Relaxed structures: P4/nmm CaHBr(001) on Pnma Sb2Se3(100)

3 cells of CaHBr(001) on 1 of Sb2Se3(100), with [100] along [010]; the film is strained by +3.9% and +1.0% in the plane and −4.1% along its normal. The learned potential PET-MAD placed the film on the substrate, for up to three pairs of terminations. DFT then relaxed up to 6 Å on each side of the interface, with the rest of the substrate held and the rest of the film rigid, and the same atoms of each slab alone.

The interface (18 Br, 18 Ca, 18 H, 16 Sb and 24 Se atoms), relaxed in r2SCAN+rVV10:
94
Lattice="3.9915 0 0 0 11.6356 0 0 0 60.48" pbc="T T F"
Se 0.994 2.22 7.332
Se 2.988 5.281 8.15
Sb 2.986 0.526 8.205
Se 0.998 10.084 9.329
Sb 0.992 4.043 9.394
Sb 2.988 7.879 10.311
Se 2.992 1.492 10.583
Se 0.994 6.416 11.414
Sb 0.993 11.212 11.657
Se 2.994 9.385 12.482
Se 0.998 3.567 13.437
Sb 2.994 5.378 14.216
Se 2.994 0.633 14.428
Se 0.998 7.304 15.317
Sb 0.998 1.996 15.598
Sb 2.994 9.64 16.317
Se 2.994 4.331 16.598
Se 0.998 11.002 17.487
Sb 0.998 6.258 17.699
Se 2.994 8.068 18.479
Se 0.998 2.251 19.433
Sb 2.994 0.44 20.212
Se 2.994 5.184 20.424
Se 0.998 10.149 21.314
Sb 0.998 3.822 21.594
Sb 2.994 7.814 22.314
Se 2.994 1.487 22.594
Se 0.998 6.451 23.484
Sb 0.998 11.196 23.696
Se 2.994 9.385 24.475
Se 1.027 3.538 25.347
Sb 3.03 5.404 26.163
Se 3.022 0.619 26.452
Se 1.027 7.305 27.194
Sb 1.026 2.138 27.564
Sb 3.025 9.996 28.296
Se 3.024 4.248 28.49
Sb 1.027 6.396 29.605
Se 1.029 11.134 29.627
Se 3.024 8.054 30.448
Br 1.042 1.921 32.936
Br 1.04 5.737 33
Br 1.039 9.719 33.077
Ca 3.035 7.743 34.22
Ca 3.037 3.822 34.3
Ca 3.036 11.625 34.301
H 3.037 1.911 35.541
H 1.041 3.835 35.54
H 3.036 5.791 35.508
H 1.04 7.713 35.505
H 3.036 9.663 35.536
H 1.041 0.003 35.551
Ca 1.041 1.908 36.823
Ca 1.04 5.798 36.772
Ca 1.04 9.66 36.753
Br 3.036 3.849 38.035
Br 3.036 7.728 38.035
Br 3.036 11.607 38.035
Br 1.04 1.91 40.573
Br 1.04 5.789 40.573
Br 1.04 9.667 40.573
Ca 3.036 3.85 41.82
Ca 3.036 7.729 41.82
Ca 3.036 11.607 41.82
H 3.036 1.911 43.082
H 1.04 3.85 43.083
H 3.036 5.79 43.082
H 1.04 7.729 43.083
H 3.036 9.668 43.082
H 1.04 11.607 43.083
Ca 1.041 1.911 44.344
Ca 1.041 5.789 44.344
Ca 1.041 9.668 44.344
Br 3.036 3.849 45.59
Br 3.036 7.728 45.59
Br 3.036 11.607 45.59
Br 1.04 1.91 48.128
Br 1.04 5.789 48.128
Br 1.04 9.667 48.128
Ca 3.028 3.853 49.368
Ca 3.028 7.731 49.368
Ca 3.028 11.61 49.368
H 3.029 1.913 50.631
H 1.041 3.853 50.633
H 3.029 5.791 50.631
H 1.041 7.732 50.633
H 3.029 9.67 50.631
H 1.041 11.61 50.633
Ca 1.04 1.913 51.884
Ca 1.04 5.792 51.884
Ca 1.04 9.67 51.884
Br 3.036 3.855 53.198
Br 3.036 7.733 53.198
Br 3.036 11.611 53.198

The strained slab of P4/nmm CaHBr(001) alone (18 Br, 18 Ca and 18 H atoms), relaxed in r2SCAN+rVV10:
54
Lattice="3.9915 0 0 0 11.6356 0 0 0 33.6" pbc="T T F"
Br 1.042 1.901 6.683
Br 1.042 5.78 6.683
Br 1.042 9.658 6.683
Ca 3.039 3.841 7.993
Ca 3.039 7.719 7.993
Ca 3.039 11.598 7.993
H 3.039 1.9 9.247
H 1.042 3.841 9.25
H 3.039 5.778 9.247
H 1.042 7.719 9.25
H 3.039 9.657 9.247
H 1.042 11.598 9.25
Ca 1.043 1.9 10.513
Ca 1.043 5.779 10.513
Ca 1.043 9.657 10.513
Br 3.039 3.836 11.755
Br 3.039 7.715 11.755
Br 3.039 11.593 11.755
Br 1.043 1.897 14.293
Br 1.043 5.776 14.293
Br 1.043 9.654 14.293
Ca 3.039 3.837 15.54
Ca 3.039 7.715 15.54
Ca 3.039 11.594 15.54
H 3.039 1.898 16.801
H 1.044 3.837 16.802
H 3.039 5.776 16.801
H 1.044 7.716 16.802
H 3.039 9.655 16.801
H 1.044 11.594 16.802
Ca 1.044 1.897 18.064
Ca 1.044 5.776 18.064
Ca 1.044 9.654 18.064
Br 3.039 3.836 19.31
Br 3.039 7.715 19.31
Br 3.039 11.593 19.31
Br 1.043 1.897 21.848
Br 1.043 5.776 21.848
Br 1.043 9.654 21.848
Ca 3.031 3.839 23.087
Ca 3.031 7.718 23.087
Ca 3.031 11.596 23.087
H 3.033 1.899 24.351
H 1.044 3.84 24.353
H 3.033 5.778 24.351
H 1.044 7.719 24.353
H 3.033 9.657 24.351
H 1.044 11.597 24.353
Ca 1.044 1.9 25.604
Ca 1.044 5.779 25.604
Ca 1.044 9.657 25.604
Br 3.039 3.841 26.917
Br 3.039 7.72 26.917
Br 3.039 11.598 26.917
